Relaxed structures from a DFT study of the aqueous cleavage of the Si-C bond of Si(CH2SiH3)(OH)2-CH2SiH3 (a cluster model of SiC or SiCO) by F⁻; 3 further explicit waters

They can include metastable forms and fragments. Learned potentials proposed many of the starting structures.

The reactants' complex (2 C, 1 F, 18 H, 5 O and 3 Si atoms, charge -1, singlet), relaxed in B3LYP-D4 in a continuum of water:
29
pbc="F F F"
O -1.363 1.24 -0.027
Si -0.319 0.24 -0.834
O -0.254 -1.255 -0.143
C -1.017 0.016 -2.543
Si -2.662 -0.859 -2.685
C 1.383 1.011 -0.874
Si 2.79 -0.11 -1.376
F 0.722 -1.563 2.196
O 1.863 0.672 2.827
O -0.729 1.685 2.579
O -1.471 -0.873 3.408
H -1.132 1.46 0.915
H 0.156 -1.369 0.768
H -1.115 1.013 -3.009
H -0.282 -0.544 -3.149
H -2.571 -2.263 -2.204
H -3.715 -0.172 -1.891
H -3.126 -0.901 -4.098
H 1.612 1.416 0.127
H 1.353 1.875 -1.563
H 3.04 -1.149 -0.342
H 4.056 0.651 -1.56
H 2.498 -0.806 -2.658
H 1.494 -0.217 2.557
H 2.533 0.885 2.162
H 0.237 1.503 2.637
H -1.124 0.854 2.935
H -0.649 -1.21 2.952
H -2.21 -1.23 2.894

The products' complex (2 C, 1 F, 18 H, 5 O and 3 Si atoms, charge -1, singlet), relaxed in B3LYP-D4 in a continuum of water:
29
pbc="F F F"
O -1.154 -1.193 -1.321
Si -1.656 0.075 -0.513
O -0.756 1.441 -0.724
C -1.883 -0.18 1.317
Si -2.487 1.267 2.334
C 2.169 -0.581 0.431
Si 2.207 1.049 1.343
F -3.158 0.504 -1.051
O 1.165 1.445 -2.661
O -0.288 -3.319 0.002
O 0.8 -1.205 -3.029
H 2.185 -1.422 1.144
H -0.081 1.465 -1.447
H -2.59 -1.016 1.463
H -0.916 -0.509 1.734
H -2.595 0.903 3.773
H -1.569 2.432 2.237
H -3.833 1.714 1.886
H 1.261 -0.667 -0.182
H 3.044 -0.674 -0.232
H 2.22 2.202 0.406
H 3.432 1.145 2.184
H 1.035 1.196 2.244
H 0.899 1.905 -3.471
H 1.112 0.477 -2.883
H 0.505 -3.015 0.468
H -0.619 -2.504 -0.48
H 0.039 -1.222 -2.357
H 1.514 -1.713 -2.615

An intermediate (2 C, 1 F, 18 H, 5 O and 3 Si atoms, charge -1, singlet), relaxed in B3LYP-D4 in a continuum of water:
29
pbc="F F F"
O 1.38 1.469 0.554
Si -0.073 0.625 0.252
O 0.004 1.059 -1.472
C -1.704 1.522 0.578
Si -3.218 0.483 0.258
C -0.04 -1.221 -0.14
Si 1.612 -2.057 0.072
F -0.009 0.171 2.06
O 3.456 1.596 -1.273
O 1.856 0.262 -3.221
O -1.372 -1.721 3.332
H 1.644 1.418 1.484
H -0.013 2.015 -1.625
H -1.759 1.875 1.62
H -1.781 2.404 -0.082
H -3.236 -0.048 -1.132
H -4.475 1.26 0.445
H -3.289 -0.685 1.179
H -0.374 -1.404 -1.174
H -0.739 -1.747 0.531
H 1.51 -3.525 -0.169
H 2.625 -1.536 -0.884
H 2.162 -1.881 1.442
H 2.743 1.57 -0.592
H 3.048 1.13 -2.033
H 1.994 -0.692 -3.122
H 1.131 0.489 -2.571
H -2.204 -1.809 2.844
H -0.878 -1.023 2.839
